Relaxed structures: P-42m AgIn5Se8(001) on Fd-3m Ge(110)

2 cells of AgIn5Se8(001) on 3 of Ge(110), with [100] along [001]; the film is strained by +3.3% and −2.6% in the plane and +0.0% along its normal. The learned potential PET-MAD placed the film on the substrate, for up to three pairs of terminations. DFT then relaxed up to 6 Å on each side of the interface, with the rest of the substrate held and the rest of the film rigid, and the same atoms of each slab alone.

The interface (4 Ag, 66 Ge, 6 H, 20 In and 32 Se atoms), relaxed in r2SCAN+rVV10:
128
Lattice="0 5.658 0 -12.0024 0 0 0 0 60.48" pbc="T T F"
H -11.991 1.942 7.884
H -7.991 1.942 7.884
H -3.99 1.942 7.884
H -10.001 5.136 7.88
H -6 5.136 7.88
H -1.999 5.136 7.88
Ge -11.999 2.852 9.126
Ge -7.998 2.852 9.126
Ge -3.997 2.852 9.126
Ge -9.998 4.229 9.126
Ge -5.997 4.229 9.126
Ge -1.997 4.229 9.126
Ge -9.998 0.001 11.097
Ge -5.998 0.001 11.097
Ge -1.997 0.001 11.097
Ge -11.998 1.418 11.097
Ge -7.998 1.418 11.097
Ge -3.997 1.418 11.097
Ge -12.001 2.829 13.1
Ge -8 2.829 13.1
Ge -3.999 2.829 13.1
Ge -9.999 4.246 13.099
Ge -5.999 4.246 13.099
Ge -1.998 4.246 13.099
Ge -10.002 0 15.1
Ge -6.001 0 15.1
Ge -2 0 15.1
Ge -8.002 1.415 15.1
Ge -4.001 1.415 15.1
Ge 0 1.415 15.1
Ge -8.002 2.829 17.1
Ge -4.001 2.829 17.1
Ge 0 2.829 17.1
Ge -10.002 4.244 17.1
Ge -6.001 4.244 17.1
Ge -2 4.244 17.1
Ge -10.002 0 19.101
Ge -6.001 0 19.101
Ge -2 0 19.101
Ge -8.002 1.415 19.101
Ge -4.001 1.415 19.101
Ge 0 1.415 19.101
Ge -8.002 2.829 21.101
Ge -4.001 2.829 21.101
Ge 0 2.829 21.101
Ge -10.002 4.244 21.101
Ge -6.001 4.244 21.101
Ge -2 4.244 21.101
Ge -10.002 0 23.102
Ge -6.001 0 23.102
Ge -2 0 23.102
Ge -8.002 1.415 23.102
Ge -4.001 1.415 23.102
Ge 0 1.415 23.102
Ge -2.002 4.193 25.022
Ge -7.96 2.811 25.142
Ge -3.992 2.789 25.141
Ge -11.965 2.854 25.056
Ge -9.953 4.239 25.099
Ge -5.961 4.249 25.149
Ge -0.005 1.382 26.976
Ge -1.929 5.578 26.974
Ge -10 0.006 27.086
Ge -5.919 0.021 27.188
Ge -7.956 1.366 27.157
Ge -3.876 1.402 27.196
Ge -0.114 2.631 29.039
Ge -10.127 4.089 28.957
Ge -8.03 2.862 29.101
Ge -3.748 3.023 29.113
Ge -1.771 4.472 29.11
Ge -5.931 4.163 29.154
Ag -0.975 0.671 30.657
Se -10.225 4.85 31.217
Se -8.272 1.803 31.27
Se -3.094 2.306 31.35
Se -5.779 4.829 31.491
In -10.957 2.208 31.703
In -1.446 4.554 32.683
In -7.937 4.009 32.769
In -4.772 1.153 32.91
Se -0.183 2.466 34.058
Se -6.431 2.377 34.44
Se -9.134 5.48 34.472
Se -3.19 5.522 34.53
In -10.74 3.883 35.752
In -4.739 3.883 35.752
Se -9.117 2.316 37.067
Se -3.115 2.316 37.067
Se -6.353 5.458 37.067
Se -0.351 5.458 37.067
In -7.736 3.887 38.722
In -1.734 3.887 38.722
In -10.739 1.058 38.765
In -4.737 1.058 38.765
Se -6.102 2.635 40.256
Se -0.101 2.635 40.256
Se -9.361 5.148 40.255
Se -3.36 5.148 40.255
Ag -7.733 1.064 41.619
Ag -1.732 1.064 41.619
Se -9.368 2.628 42.989
Se -3.367 2.628 42.989
Se -6.115 5.143 42.993
Se -0.113 5.143 42.993
In -10.741 1.058 44.48
In -4.74 1.058 44.48
In -7.741 3.885 44.524
In -1.74 3.885 44.524
Se -6.361 2.313 46.18
Se -0.36 2.313 46.18
Se -9.122 5.456 46.179
Se -3.121 5.456 46.179
In -10.74 3.883 47.488
In -4.739 3.883 47.488
Se -9.14 2.287 48.82
Se -3.098 2.356 48.804
Se -0.372 5.417 48.802
Se -6.339 5.481 48.819
In -7.739 3.886 50.418
In -4.634 1.033 50.509
In -10.844 1.076 50.513
In -1.733 3.886 50.536
Se -5.979 2.755 51.979
Se -9.494 5.013 51.984
Se -3.219 5.291 52.047
Se -0.251 2.477 52.052
Ag -7.74 1.057 52.187

The strained slab of P-42m AgIn5Se8(001) alone (4 Ag, 20 In and 32 Se atoms), relaxed in r2SCAN+rVV10:
56
Lattice="0 5.658 0 -12.0024 0 0 0 0 34.56" pbc="T T F"
Ag -1.022 0.692 6.722
Se -5.537 4.932 6.847
Se -8.515 2.121 6.852
Se -2.776 2.397 6.917
Se -11.266 4.649 6.919
In -9.921 0.713 8.388
In -4.122 0.673 8.384
In -7.021 3.525 8.358
In -1.02 3.523 8.479
Se -11.627 1.922 10.079
Se -5.661 1.991 10.092
Se -8.388 5.05 10.096
Se -2.424 5.118 10.078
In -10.024 3.517 11.404
In -4.023 3.517 11.404
Se -8.401 1.949 12.719
Se -2.4 1.949 12.719
Se -11.638 5.092 12.718
Se -5.637 5.092 12.718
In -10.023 0.692 14.416
In -4.022 0.692 14.416
In -7.02 3.52 14.373
In -1.019 3.52 14.373
Se -11.388 2.268 15.907
Se -5.387 2.268 15.907
Se -8.645 4.781 15.906
Se -2.644 4.781 15.906
Ag -7.017 0.697 17.27
Ag -1.016 0.697 17.27
Se -8.653 2.261 18.64
Se -2.652 2.261 18.64
Se -11.4 4.777 18.644
Se -5.399 4.777 18.644
In -10.025 0.692 20.131
In -4.024 0.692 20.131
In -7.026 3.518 20.175
In -1.024 3.518 20.175
Se -11.646 1.946 21.831
Se -5.645 1.946 21.831
Se -8.407 5.09 21.831
Se -2.405 5.09 21.831
In -10.024 3.517 23.139
In -4.023 3.517 23.139
Se -8.425 1.921 24.471
Se -2.383 1.989 24.455
Se -11.659 5.051 24.453
Se -5.623 5.115 24.47
In -7.024 3.519 26.07
In -10.129 0.71 26.164
In -3.919 0.666 26.16
In -1.018 3.52 26.187
Se -5.264 2.389 27.63
Se -8.779 4.647 27.636
Se -11.538 2.111 27.703
Se -2.504 4.925 27.698
Ag -7.024 0.691 27.838
